Relaxed crystal structures

IrSi29N40 (P1), relaxed in r2SCAN:
{"group": "P1", "cell": {"a": 14.586, "b": 7.603, "c": 7.68, "alpha": 59.51, "beta": 90.5, "gamma": 90.49}, "sites": [["Ir", "1a", 0.1434, 0.7064, 0.8432], ["Si", "1a", 0.0494, 0.2365, 0.1763], ["Si", "1a", 0.0454, 0.5886, 0.2426], ["Si", "1a", 0.1518, 0.3876, 0.7632], ["Si", "1a", 0.1524, 0.83, 0.3838], ["Si", "1a", 0.0488, 0.1609, 0.5998], ["Si", "1a", 0.3525, 0.7652, 0.8209], ["Si", "1a", 0.2523, 0.2398, 0.1715], ["Si", "1a", 0.2509, 0.5887, 0.2334], ["Si", "1a", 0.3506, 0.399, 0.7692], ["Si", "1a", 0.3504, 0.8245, 0.4029], ["Si", "1a", 0.2486, 0.1561, 0.5983], ["Si", "1a", 0.55, 0.7694, 0.8221], ["Si", "1a", 0.451, 0.2324, 0.174], ["Si", "1a", 0.4501, 0.5965, 0.227], ["Si", "1a", 0.5501, 0.4029, 0.7708], ["Si", "1a", 0.5502, 0.8244, 0.4059], ["Si", "1a", 0.4498, 0.1747, 0.59], ["Si", "1a", 0.7475, 0.7713, 0.8246], ["Si", "1a", 0.6503, 0.2322, 0.1765], ["Si", "1a", 0.6492, 0.5983, 0.2283], ["Si", "1a", 0.75, 0.4039, 0.7731], ["Si", "1a", 0.7502, 0.825, 0.4087], ["Si", "1a", 0.6491, 0.1782, 0.5918], ["Si", "1a", 0.9439, 0.7721, 0.8314], ["Si", "1a", 0.85, 0.2325, 0.1781], ["Si", "1a", 0.8482, 0.5974, 0.2335], ["Si", "1a", 0.9507, 0.4024, 0.7737], ["Si", "1a", 0.951, 0.825, 0.412], ["Si", "1a", 0.8482, 0.1788, 0.5927], ["N", "1a", 0.1606, 0.6479, 0.6339], ["N", "1a", 0.0495, 0.3277, 0.3403], ["N", "1a", 0.1475, 0.0155, 0.6675], ["N", "1a", 0.0521, 0.9711, 0.3206], ["N", "1a", 0.0327, 0.713, 0.9916], ["N", "1a", 0.1496, 0.3346, 0.0186], ["N", "1a", 0.15, 0.669, 0.2882], ["N", "1a", 0.0486, 0.313, 0.7114], ["N", "1a", 0.3497, 0.6624, 0.6636], ["N", "1a", 0.2492, 0.3268, 0.3385], ["N", "1a", 0.3515, 0.0259, 0.6596], ["N", "1a", 0.251, 0.9752, 0.3131], ["N", "1a", 0.2601, 0.6971, 0.9773], ["N", "1a", 0.3514, 0.3038, 0.0285], ["N", "1a", 0.351, 0.6653, 0.3024], ["N", "1a", 0.2517, 0.302, 0.7155], ["N", "1a", 0.5499, 0.6654, 0.6663], ["N", "1a", 0.4501, 0.3348, 0.3304], ["N", "1a", 0.5498, 0.0323, 0.6649], ["N", "1a", 0.4504, 0.9688, 0.3286], ["N", "1a", 0.4517, 0.7012, 0.9665], ["N", "1a", 0.5506, 0.299, 0.0313], ["N", "1a", 0.5499, 0.6724, 0.2968], ["N", "1a", 0.4502, 0.3237, 0.7033], ["N", "1a", 0.7511, 0.6666, 0.6694], ["N", "1a", 0.6495, 0.3365, 0.3317], ["N", "1a", 0.7483, 0.0342, 0.6669], ["N", "1a", 0.6504, 0.969, 0.3331], ["N", "1a", 0.6488, 0.7027, 0.9677], ["N", "1a", 0.7501, 0.2984, 0.0337], ["N", "1a", 0.7487, 0.6725, 0.3004], ["N", "1a", 0.6498, 0.329, 0.7028], ["N", "1a", 0.956, 0.6665, 0.6754], ["N", "1a", 0.8487, 0.3366, 0.333], ["N", "1a", 0.9455, 0.0311, 0.6633], ["N", "1a", 0.851, 0.9687, 0.3346], ["N", "1a", 0.8448, 0.7046, 0.9723], ["N", "1a", 0.9495, 0.3013, 0.0338], ["N", "1a", 0.9471, 0.6592, 0.3205], ["N", "1a", 0.8496, 0.3285, 0.7057]]}

RhSi29N40 (Pm), relaxed in r2SCAN:
{"group": "Pm", "cell": {"a": 7.595, "b": 14.639, "c": 7.604, "beta": 119.66}, "sites": [["Rh", "1a", 0, 0, 0], ["Si", "1a", 0.0826, 0, 0.4143], ["Si", "1a", 0.46, 0, 0.3541], ["Si", "1b", 0.2615, 0.5, 0.8045], ["Si", "1b", 0.624, 0.5, 0.7484], ["Si", "1b", 0.6776, 0.5, 0.1674], ["Si", "2c", 0.0286, 0.2068, 0.9814], ["Si", "2c", 0.0302, 0.4021, 0.9801], ["Si", "2c", 0.081, 0.2006, 0.4005], ["Si", "2c", 0.0824, 0.4002, 0.3989], ["Si", "2c", 0.2507, 0.1008, 0.8112], ["Si", "2c", 0.2609, 0.3011, 0.8055], ["Si", "2c", 0.4454, 0.2005, 0.343], ["Si", "2c", 0.4465, 0.4003, 0.3431], ["Si", "2c", 0.6145, 0.1036, 0.7494], ["Si", "2c", 0.6232, 0.3015, 0.7488], ["Si", "2c", 0.6758, 0.1015, 0.1636], ["Si", "2c", 0.6771, 0.3007, 0.1675], ["N", "1a", 0.1778, 0, 0.8785], ["N", "1a", 0.2043, 0, 0.275], ["N", "1a", 0.5623, 0, 0.6155], ["N", "1a", 0.8251, 0, 0.2237], ["N", "1b", 0.1512, 0.5, 0.5425], ["N", "1b", 0.5218, 0.5, 0.2741], ["N", "1b", 0.5219, 0.5, 0.9071], ["N", "1b", 0.8853, 0.5, 0.9032], ["N", "2c", 0.1401, 0.1012, 0.548], ["N", "2c", 0.149, 0.3005, 0.5432], ["N", "2c", 0.1848, 0.2, 0.2421], ["N", "2c", 0.186, 0.4003, 0.2406], ["N", "2c", 0.1873, 0.401, 0.8749], ["N", "2c", 0.1881, 0.2032, 0.8803], ["N", "2c", 0.5108, 0.1, 0.9067], ["N", "2c", 0.5211, 0.3008, 0.9075], ["N", "2c", 0.522, 0.3001, 0.2752], ["N", "2c", 0.53, 0.0998, 0.2821], ["N", "2c", 0.5437, 0.2022, 0.6025], ["N", "2c", 0.5536, 0.4007, 0.6042], ["N", "2c", 0.8198, 0.2008, 0.2425], ["N", "2c", 0.821, 0.4003, 0.2441], ["N", "2c", 0.8687, 0.1184, 0.895], ["N", "2c", 0.8844, 0.3052, 0.9029]]}

HgSi29N40 (Pm), relaxed in r2SCAN:
{"group": "Pm", "cell": {"a": 7.613, "b": 14.654, "c": 7.655, "beta": 119.42}, "sites": [["Hg", "1a", 0, 0, 0], ["Si", "1a", 0.3856, 0, 0.4653], ["Si", "1a", 0.4401, 0, 0.0771], ["Si", "1b", 0.1861, 0.5, 0.6727], ["Si", "1b", 0.7669, 0.5, 0.6216], ["Si", "1b", 0.8232, 0.5, 0.2599], ["Si", "2c", 0.1873, 0.3009, 0.6723], ["Si", "2c", 0.1914, 0.1012, 0.6747], ["Si", "2c", 0.3606, 0.2012, 0.437], ["Si", "2c", 0.3607, 0.4005, 0.4403], ["Si", "2c", 0.4166, 0.4005, 0.0767], ["Si", "2c", 0.4181, 0.2018, 0.0754], ["Si", "2c", 0.7674, 0.1055, 0.6151], ["Si", "2c", 0.7667, 0.3018, 0.62], ["Si", "2c", 0.8246, 0.302, 0.2599], ["Si", "2c", 0.8296, 0.1041, 0.2622], ["Si", "2c", 0.9957, 0.2076, 0.0242], ["Si", "2c", 0.9973, 0.4025, 0.0268], ["N", "1a", 0.2694, 0, 0.8187], ["N", "1a", 0.3157, 0, 0.2141], ["N", "1a", 0.6442, 0, 0.5712], ["N", "1a", 0.9022, 0, 0.2225], ["N", "1b", 0.2908, 0.5, 0.5153], ["N", "1b", 0.5607, 0.5, 0.1473], ["N", "1b", 0.9204, 0.5, 0.8817], ["N", "1b", 0.9257, 0.5, 0.519], ["N", "2c", 0.2574, 0.1987, 0.1772], ["N", "2c", 0.2582, 0.4002, 0.1807], ["N", "2c", 0.264, 0.4004, 0.8164], ["N", "2c", 0.2668, 0.2013, 0.816], ["N", "2c", 0.2917, 0.3004, 0.5145], ["N", "2c", 0.3028, 0.1005, 0.5223], ["N", "2c", 0.5617, 0.3014, 0.1457], ["N", "2c", 0.5676, 0.1034, 0.1401], ["N", "2c", 0.618, 0.2038, 0.5317], ["N", "2c", 0.6221, 0.4011, 0.5496], ["N", "2c", 0.8943, 0.4014, 0.1856], ["N", "2c", 0.9003, 0.2036, 0.1894], ["N", "2c", 0.904, 0.1239, 0.8596], ["N", "2c", 0.9185, 0.3063, 0.8809], ["N", "2c", 0.927, 0.3015, 0.519], ["N", "2c", 0.9318, 0.1033, 0.5193]]}

AgSi29N40 (P1), relaxed in r2SCAN:
{"group": "P1", "cell": {"a": 14.596, "b": 7.606, "c": 7.678, "alpha": 59.82, "beta": 89.35, "gamma": 89.26}, "sites": [["Ag", "1a", 0.168, 0.7181, 0.8301], ["Si", "1a", 0.0475, 0.236, 0.1701], ["Si", "1a", 0.0488, 0.5906, 0.2297], ["Si", "1a", 0.1472, 0.3858, 0.7657], ["Si", "1a", 0.1464, 0.8291, 0.3868], ["Si", "1a", 0.05, 0.1617, 0.5926], ["Si", "1a", 0.357, 0.7789, 0.8325], ["Si", "1a", 0.2501, 0.231, 0.1756], ["Si", "1a", 0.2554, 0.5947, 0.2414], ["Si", "1a", 0.3497, 0.404, 0.7743], ["Si", "1a", 0.3491, 0.8242, 0.4162], ["Si", "1a", 0.254, 0.1731, 0.5902], ["Si", "1a", 0.5533, 0.7731, 0.8256], ["Si", "1a", 0.45, 0.2312, 0.1787], ["Si", "1a", 0.4526, 0.5977, 0.235], ["Si", "1a", 0.5503, 0.4049, 0.7737], ["Si", "1a", 0.55, 0.8247, 0.4105], ["Si", "1a", 0.4532, 0.1814, 0.5914], ["Si", "1a", 0.7507, 0.7695, 0.823], ["Si", "1a", 0.6497, 0.2308, 0.1772], ["Si", "1a", 0.6514, 0.5974, 0.2294], ["Si", "1a", 0.75, 0.4027, 0.7712], ["Si", "1a", 0.7498, 0.8232, 0.4074], ["Si", "1a", 0.6516, 0.1785, 0.5917], ["Si", "1a", 0.949, 0.7636, 0.8227], ["Si", "1a", 0.8489, 0.2299, 0.1746], ["Si", "1a", 0.8504, 0.595, 0.2276], ["Si", "1a", 0.9488, 0.398, 0.7696], ["Si", "1a", 0.9491, 0.8223, 0.4055], ["Si", "1a", 0.8505, 0.1734, 0.5901], ["N", "1a", 0.1342, 0.644, 0.6297], ["N", "1a", 0.0499, 0.3287, 0.3343], ["N", "1a", 0.1545, 0.0381, 0.6374], ["N", "1a", 0.0475, 0.9731, 0.3165], ["N", "1a", 0.0395, 0.6892, 0.9792], ["N", "1a", 0.1505, 0.3094, 0.0241], ["N", "1a", 0.1495, 0.6693, 0.2883], ["N", "1a", 0.0477, 0.3003, 0.7158], ["N", "1a", 0.3441, 0.6677, 0.6802], ["N", "1a", 0.2527, 0.3349, 0.3312], ["N", "1a", 0.3557, 0.0362, 0.6594], ["N", "1a", 0.248, 0.9674, 0.3258], ["N", "1a", 0.2697, 0.7337, 0.9936], ["N", "1a", 0.3504, 0.2984, 0.0344], ["N", "1a", 0.354, 0.6559, 0.3271], ["N", "1a", 0.2521, 0.3191, 0.7074], ["N", "1a", 0.5488, 0.6673, 0.6709], ["N", "1a", 0.4522, 0.3377, 0.3322], ["N", "1a", 0.5526, 0.0352, 0.667], ["N", "1a", 0.449, 0.9681, 0.3366], ["N", "1a", 0.4559, 0.7084, 0.9734], ["N", "1a", 0.5499, 0.2974, 0.0343], ["N", "1a", 0.5519, 0.6714, 0.3027], ["N", "1a", 0.451, 0.3309, 0.7049], ["N", "1a", 0.7498, 0.6648, 0.6673], ["N", "1a", 0.6509, 0.336, 0.3321], ["N", "1a", 0.7507, 0.0317, 0.6653], ["N", "1a", 0.6495, 0.9684, 0.3341], ["N", "1a", 0.6517, 0.7034, 0.9687], ["N", "1a", 0.7493, 0.2974, 0.0317], ["N", "1a", 0.7503, 0.6707, 0.2984], ["N", "1a", 0.6504, 0.3298, 0.7027], ["N", "1a", 0.9486, 0.6606, 0.6652], ["N", "1a", 0.8502, 0.3333, 0.3307], ["N", "1a", 0.9492, 0.0247, 0.6598], ["N", "1a", 0.849, 0.9673, 0.3302], ["N", "1a", 0.8487, 0.7014, 0.9671], ["N", "1a", 0.9481, 0.2999, 0.0287], ["N", "1a", 0.9489, 0.6629, 0.3049], ["N", "1a", 0.8496, 0.3232, 0.7028]]}

PdSi29N40 (P1), relaxed in r2SCAN:
{"group": "P1", "cell": {"a": 14.603, "b": 7.598, "c": 7.673, "alpha": 59.76, "beta": 89.62, "gamma": 89.56}, "sites": [["Pd", "1a", 0.1601, 0.7224, 0.836], ["Si", "1a", 0.0479, 0.2374, 0.1718], ["Si", "1a", 0.0477, 0.5884, 0.2335], ["Si", "1a", 0.1484, 0.3881, 0.7661], ["Si", "1a", 0.1481, 0.8306, 0.3849], ["Si", "1a", 0.0503, 0.1593, 0.5964], ["Si", "1a", 0.3561, 0.7744, 0.8283], ["Si", "1a", 0.2509, 0.2339, 0.1749], ["Si", "1a", 0.2541, 0.5906, 0.2416], ["Si", "1a", 0.35, 0.4036, 0.7721], ["Si", "1a", 0.3498, 0.8245, 0.4121], ["Si", "1a", 0.2523, 0.1672, 0.5941], ["Si", "1a", 0.5524, 0.7722, 0.8237], ["Si", "1a", 0.4504, 0.2319, 0.1766], ["Si", "1a", 0.452, 0.5975, 0.2318], ["Si", "1a", 0.5503, 0.4046, 0.7719], ["Si", "1a", 0.5501, 0.8249, 0.4083], ["Si", "1a", 0.4522, 0.1796, 0.5906], ["Si", "1a", 0.7495, 0.77, 0.8224], ["Si", "1a", 0.6499, 0.2314, 0.1758], ["Si", "1a", 0.6508, 0.5978, 0.2281], ["Si", "1a", 0.75, 0.403, 0.7706], ["Si", "1a", 0.7498, 0.8238, 0.4067], ["Si", "1a", 0.651, 0.1785, 0.5907], ["Si", "1a", 0.947, 0.7641, 0.8245], ["Si", "1a", 0.8491, 0.2308, 0.1744], ["Si", "1a", 0.8496, 0.5956, 0.2279], ["Si", "1a", 0.9492, 0.3995, 0.7697], ["Si", "1a", 0.9493, 0.8232, 0.4058], ["Si", "1a", 0.8501, 0.1743, 0.5902], ["N", "1a", 0.1398, 0.6501, 0.6358], ["N", "1a", 0.0504, 0.3266, 0.338], ["N", "1a", 0.1531, 0.0266, 0.6558], ["N", "1a", 0.0488, 0.9729, 0.3166], ["N", "1a", 0.0362, 0.6899, 0.9831], ["N", "1a", 0.1507, 0.3204, 0.0226], ["N", "1a", 0.1494, 0.6683, 0.2898], ["N", "1a", 0.0486, 0.3062, 0.7129], ["N", "1a", 0.3459, 0.6666, 0.6741], ["N", "1a", 0.2515, 0.331, 0.3352], ["N", "1a", 0.3545, 0.0334, 0.6608], ["N", "1a", 0.2488, 0.9695, 0.3225], ["N", "1a", 0.2682, 0.7194, 0.9905], ["N", "1a", 0.3506, 0.3003, 0.0324], ["N", "1a", 0.3531, 0.6592, 0.3192], ["N", "1a", 0.2515, 0.3177, 0.7077], ["N", "1a", 0.5493, 0.667, 0.6685], ["N", "1a", 0.4515, 0.3369, 0.3312], ["N", "1a", 0.5518, 0.0346, 0.6655], ["N", "1a", 0.4494, 0.9687, 0.3336], ["N", "1a", 0.4549, 0.7061, 0.9705], ["N", "1a", 0.5501, 0.298, 0.0325], ["N", "1a", 0.5513, 0.672, 0.3], ["N", "1a", 0.4507, 0.3293, 0.7038], ["N", "1a", 0.7498, 0.6653, 0.6667], ["N", "1a", 0.6505, 0.3363, 0.3309], ["N", "1a", 0.7501, 0.0324, 0.6645], ["N", "1a", 0.6497, 0.9687, 0.3327], ["N", "1a", 0.6508, 0.7034, 0.9675], ["N", "1a", 0.7495, 0.2977, 0.0311], ["N", "1a", 0.7498, 0.6712, 0.2978], ["N", "1a", 0.6502, 0.3295, 0.7018], ["N", "1a", 0.9499, 0.662, 0.6657], ["N", "1a", 0.8499, 0.3339, 0.3307], ["N", "1a", 0.9486, 0.0256, 0.6621], ["N", "1a", 0.8494, 0.9679, 0.3302], ["N", "1a", 0.847, 0.7015, 0.9673], ["N", "1a", 0.9486, 0.2999, 0.0294], ["N", "1a", 0.9483, 0.6627, 0.3069], ["N", "1a", 0.8497, 0.3242, 0.703]]}

PtSi29N40 (P1), relaxed in r2SCAN:
{"group": "P1", "cell": {"a": 14.565, "b": 7.598, "c": 7.697, "alpha": 59.36, "beta": 90.88, "gamma": 90.8}, "sites": [["Pt", "1a", 0.137, 0.7008, 0.8386], ["Si", "1a", 0.0497, 0.2377, 0.1769], ["Si", "1a", 0.0447, 0.5918, 0.2458], ["Si", "1a", 0.1531, 0.3904, 0.7568], ["Si", "1a", 0.1544, 0.8311, 0.3826], ["Si", "1a", 0.0477, 0.1612, 0.5989], ["Si", "1a", 0.3503, 0.7615, 0.8192], ["Si", "1a", 0.2529, 0.2445, 0.1677], ["Si", "1a", 0.2493, 0.591, 0.2305], ["Si", "1a", 0.3505, 0.3972, 0.7674], ["Si", "1a", 0.3502, 0.8257, 0.4001], ["Si", "1a", 0.2477, 0.1529, 0.5967], ["Si", "1a", 0.5489, 0.768, 0.8221], ["Si", "1a", 0.4511, 0.2333, 0.173], ["Si", "1a", 0.4493, 0.597, 0.2255], ["Si", "1a", 0.55, 0.4015, 0.7713], ["Si", "1a", 0.5502, 0.8241, 0.406], ["Si", "1a", 0.4489, 0.173, 0.5893], ["Si", "1a", 0.7472, 0.7712, 0.8265], ["Si", "1a", 0.6505, 0.2323, 0.1778], ["Si", "1a", 0.6487, 0.5989, 0.2286], ["Si", "1a", 0.7502, 0.4029, 0.7756], ["Si", "1a", 0.7507, 0.8247, 0.4109], ["Si", "1a", 0.6485, 0.178, 0.5926], ["Si", "1a", 0.9444, 0.7734, 0.838], ["Si", "1a", 0.8503, 0.2327, 0.1806], ["Si", "1a", 0.8479, 0.5981, 0.2367], ["Si", "1a", 0.9517, 0.4015, 0.776], ["Si", "1a", 0.9526, 0.8259, 0.4156], ["Si", "1a", 0.8476, 0.1795, 0.5942], ["N", "1a", 0.1693, 0.6477, 0.6255], ["N", "1a", 0.049, 0.33, 0.3397], ["N", "1a", 0.1454, 0.0131, 0.6599], ["N", "1a", 0.0534, 0.9722, 0.3203], ["N", "1a", 0.0326, 0.7254, 0.9976], ["N", "1a", 0.1486, 0.3408, 0.0132], ["N", "1a", 0.1502, 0.6696, 0.2884], ["N", "1a", 0.0487, 0.3126, 0.7114], ["N", "1a", 0.3509, 0.6612, 0.6608], ["N", "1a", 0.2484, 0.3279, 0.3369], ["N", "1a", 0.3504, 0.0232, 0.6576], ["N", "1a", 0.2519, 0.9802, 0.3067], ["N", "1a", 0.2566, 0.696, 0.9742], ["N", "1a", 0.3518, 0.307, 0.0256], ["N", "1a", 0.3504, 0.6672, 0.2984], ["N", "1a", 0.2515, 0.2943, 0.7182], ["N", "1a", 0.5501, 0.6645, 0.6663], ["N", "1a", 0.4495, 0.3346, 0.3298], ["N", "1a", 0.5491, 0.0314, 0.6647], ["N", "1a", 0.4508, 0.9693, 0.3274], ["N", "1a", 0.4502, 0.7001, 0.9655], ["N", "1a", 0.5508, 0.2991, 0.0313], ["N", "1a", 0.5495, 0.6731, 0.296], ["N", "1a", 0.45, 0.3211, 0.7034], ["N", "1a", 0.7524, 0.6662, 0.6719], ["N", "1a", 0.6491, 0.3366, 0.3325], ["N", "1a", 0.7477, 0.0344, 0.6683], ["N", "1a", 0.6508, 0.9686, 0.3348], ["N", "1a", 0.6482, 0.7022, 0.9684], ["N", "1a", 0.7502, 0.2978, 0.0358], ["N", "1a", 0.7484, 0.6731, 0.3021], ["N", "1a", 0.6497, 0.3281, 0.7042], ["N", "1a", 0.961, 0.6672, 0.6818], ["N", "1a", 0.8484, 0.3372, 0.3347], ["N", "1a", 0.9444, 0.0316, 0.6636], ["N", "1a", 0.852, 0.9682, 0.3383], ["N", "1a", 0.8446, 0.7056, 0.9754], ["N", "1a", 0.9495, 0.3019, 0.0354], ["N", "1a", 0.9465, 0.6562, 0.3294], ["N", "1a", 0.8497, 0.3288, 0.7078]]}

PtSi29N40 (P1), relaxed in r2SCAN0:
{"group": "P1", "cell": {"a": 14.493, "b": 7.559, "c": 7.656, "alpha": 59.32, "beta": 91.02, "gamma": 90.89}, "sites": [["Pt", "1a", 0.1357, 0.7003, 0.8393], ["Si", "1a", 0.05, 0.2378, 0.1777], ["Si", "1a", 0.0449, 0.5911, 0.2477], ["Si", "1a", 0.1533, 0.3914, 0.7564], ["Si", "1a", 0.1549, 0.8305, 0.3836], ["Si", "1a", 0.0477, 0.1606, 0.6003], ["Si", "1a", 0.3502, 0.7607, 0.8179], ["Si", "1a", 0.2528, 0.2453, 0.167], ["Si", "1a", 0.2492, 0.5911, 0.2291], ["Si", "1a", 0.3506, 0.3973, 0.7666], ["Si", "1a", 0.3504, 0.826, 0.3986], ["Si", "1a", 0.2473, 0.1522, 0.5971], ["Si", "1a", 0.5488, 0.7677, 0.822], ["Si", "1a", 0.4512, 0.2337, 0.1726], ["Si", "1a", 0.4493, 0.5971, 0.2249], ["Si", "1a", 0.5501, 0.4016, 0.7712], ["Si", "1a", 0.5504, 0.8243, 0.4057], ["Si", "1a", 0.4487, 0.1727, 0.5894], ["Si", "1a", 0.7471, 0.7711, 0.8272], ["Si", "1a", 0.6506, 0.2324, 0.1782], ["Si", "1a", 0.6487, 0.5989, 0.229], ["Si", "1a", 0.7504, 0.403, 0.7763], ["Si", "1a", 0.751, 0.8248, 0.4116], ["Si", "1a", 0.6484, 0.1779, 0.5931], ["Si", "1a", 0.9441, 0.7734, 0.8396], ["Si", "1a", 0.8506, 0.2326, 0.1816], ["Si", "1a", 0.848, 0.5979, 0.238], ["Si", "1a", 0.9522, 0.4016, 0.7769], ["Si", "1a", 0.9533, 0.8259, 0.417], ["Si", "1a", 0.8475, 0.1797, 0.5952], ["N", "1a", 0.1702, 0.6481, 0.627], ["N", "1a", 0.0491, 0.3294, 0.341], ["N", "1a", 0.1451, 0.0111, 0.6635], ["N", "1a", 0.054, 0.9722, 0.3211], ["N", "1a", 0.0325, 0.7241, 0.9992], ["N", "1a", 0.1482, 0.3433, 0.0127], ["N", "1a", 0.1507, 0.6691, 0.289], ["N", "1a", 0.0488, 0.3127, 0.7119], ["N", "1a", 0.3518, 0.6613, 0.6592], ["N", "1a", 0.2482, 0.3276, 0.3369], ["N", "1a", 0.3501, 0.0228, 0.6578], ["N", "1a", 0.2521, 0.9807, 0.306], ["N", "1a", 0.2556, 0.6926, 0.9715], ["N", "1a", 0.3517, 0.3076, 0.025], ["N", "1a", 0.3502, 0.6686, 0.2955], ["N", "1a", 0.2514, 0.2944, 0.7179], ["N", "1a", 0.5504, 0.6645, 0.6661], ["N", "1a", 0.4494, 0.3345, 0.3297], ["N", "1a", 0.5489, 0.0313, 0.6648], ["N", "1a", 0.451, 0.9696, 0.3266], ["N", "1a", 0.45, 0.6994, 0.9649], ["N", "1a", 0.5509, 0.2995, 0.0313], ["N", "1a", 0.5495, 0.6732, 0.2957], ["N", "1a", 0.45, 0.321, 0.7032], ["N", "1a", 0.7528, 0.6663, 0.6726], ["N", "1a", 0.6492, 0.3366, 0.3329], ["N", "1a", 0.7476, 0.0345, 0.6692], ["N", "1a", 0.6511, 0.9686, 0.3352], ["N", "1a", 0.6481, 0.7019, 0.9686], ["N", "1a", 0.7504, 0.2976, 0.0366], ["N", "1a", 0.7485, 0.673, 0.3027], ["N", "1a", 0.6498, 0.3283, 0.7045], ["N", "1a", 0.9631, 0.6674, 0.6838], ["N", "1a", 0.8485, 0.3371, 0.3356], ["N", "1a", 0.9442, 0.0315, 0.6651], ["N", "1a", 0.8525, 0.9678, 0.3399], ["N", "1a", 0.8445, 0.7052, 0.9765], ["N", "1a", 0.9496, 0.3017, 0.0364], ["N", "1a", 0.9468, 0.656, 0.331], ["N", "1a", 0.8499, 0.3297, 0.7082]]}

AuSi29N40 (P1), relaxed in r2SCAN:
{"group": "P1", "cell": {"a": 14.604, "b": 7.599, "c": 7.693, "alpha": 59.58, "beta": 89.39, "gamma": 89.37}, "sites": [["Au", "1a", 0.1656, 0.7131, 0.8345], ["Si", "1a", 0.0472, 0.2408, 0.1693], ["Si", "1a", 0.0484, 0.5895, 0.2331], ["Si", "1a", 0.1474, 0.3891, 0.7596], ["Si", "1a", 0.1464, 0.8303, 0.3832], ["Si", "1a", 0.0505, 0.1563, 0.5956], ["Si", "1a", 0.3568, 0.7756, 0.8324], ["Si", "1a", 0.2509, 0.2345, 0.1753], ["Si", "1a", 0.2552, 0.5936, 0.2431], ["Si", "1a", 0.3497, 0.4028, 0.7734], ["Si", "1a", 0.349, 0.8249, 0.4145], ["Si", "1a", 0.2535, 0.1679, 0.5928], ["Si", "1a", 0.5528, 0.772, 0.8249], ["Si", "1a", 0.4502, 0.2324, 0.178], ["Si", "1a", 0.4524, 0.5982, 0.2343], ["Si", "1a", 0.5502, 0.4037, 0.7736], ["Si", "1a", 0.5499, 0.8249, 0.4098], ["Si", "1a", 0.4529, 0.1802, 0.5912], ["Si", "1a", 0.7499, 0.769, 0.8224], ["Si", "1a", 0.6498, 0.2318, 0.1767], ["Si", "1a", 0.6511, 0.5985, 0.2283], ["Si", "1a", 0.75, 0.4019, 0.7711], ["Si", "1a", 0.7497, 0.8237, 0.4068], ["Si", "1a", 0.6513, 0.1785, 0.5911], ["Si", "1a", 0.9472, 0.7619, 0.8226], ["Si", "1a", 0.8488, 0.2316, 0.1739], ["Si", "1a", 0.8499, 0.5962, 0.2272], ["Si", "1a", 0.949, 0.3976, 0.7689], ["Si", "1a", 0.9493, 0.824, 0.4044], ["Si", "1a", 0.8504, 0.1734, 0.5896], ["N", "1a", 0.133, 0.647, 0.6262], ["N", "1a", 0.0508, 0.327, 0.3373], ["N", "1a", 0.1546, 0.026, 0.6485], ["N", "1a", 0.0481, 0.9767, 0.3113], ["N", "1a", 0.0361, 0.6899, 0.9829], ["N", "1a", 0.1513, 0.3272, 0.0176], ["N", "1a", 0.1495, 0.6698, 0.2866], ["N", "1a", 0.0481, 0.2973, 0.7172], ["N", "1a", 0.3446, 0.6668, 0.6782], ["N", "1a", 0.2519, 0.333, 0.334], ["N", "1a", 0.3555, 0.0339, 0.6594], ["N", "1a", 0.2478, 0.9698, 0.3218], ["N", "1a", 0.2696, 0.7302, 0.9945], ["N", "1a", 0.3507, 0.3008, 0.0334], ["N", "1a", 0.3539, 0.6564, 0.3263], ["N", "1a", 0.2518, 0.3159, 0.7084], ["N", "1a", 0.5487, 0.6666, 0.6702], ["N", "1a", 0.4519, 0.3376, 0.332], ["N", "1a", 0.5523, 0.0347, 0.666], ["N", "1a", 0.4489, 0.9687, 0.3355], ["N", "1a", 0.4556, 0.7071, 0.9729], ["N", "1a", 0.5501, 0.298, 0.0339], ["N", "1a", 0.5516, 0.6724, 0.3014], ["N", "1a", 0.4509, 0.3285, 0.7058], ["N", "1a", 0.7496, 0.6646, 0.6669], ["N", "1a", 0.6507, 0.3366, 0.3314], ["N", "1a", 0.7504, 0.0319, 0.6641], ["N", "1a", 0.6495, 0.9687, 0.3338], ["N", "1a", 0.6512, 0.7032, 0.968], ["N", "1a", 0.7493, 0.2981, 0.0313], ["N", "1a", 0.75, 0.6718, 0.2975], ["N", "1a", 0.6503, 0.3285, 0.703], ["N", "1a", 0.9487, 0.6608, 0.6644], ["N", "1a", 0.8502, 0.3341, 0.3302], ["N", "1a", 0.9487, 0.0236, 0.6592], ["N", "1a", 0.8492, 0.9682, 0.3294], ["N", "1a", 0.8475, 0.7012, 0.967], ["N", "1a", 0.9481, 0.3026, 0.0276], ["N", "1a", 0.9485, 0.663, 0.3059], ["N", "1a", 0.8497, 0.3218, 0.7036]]}
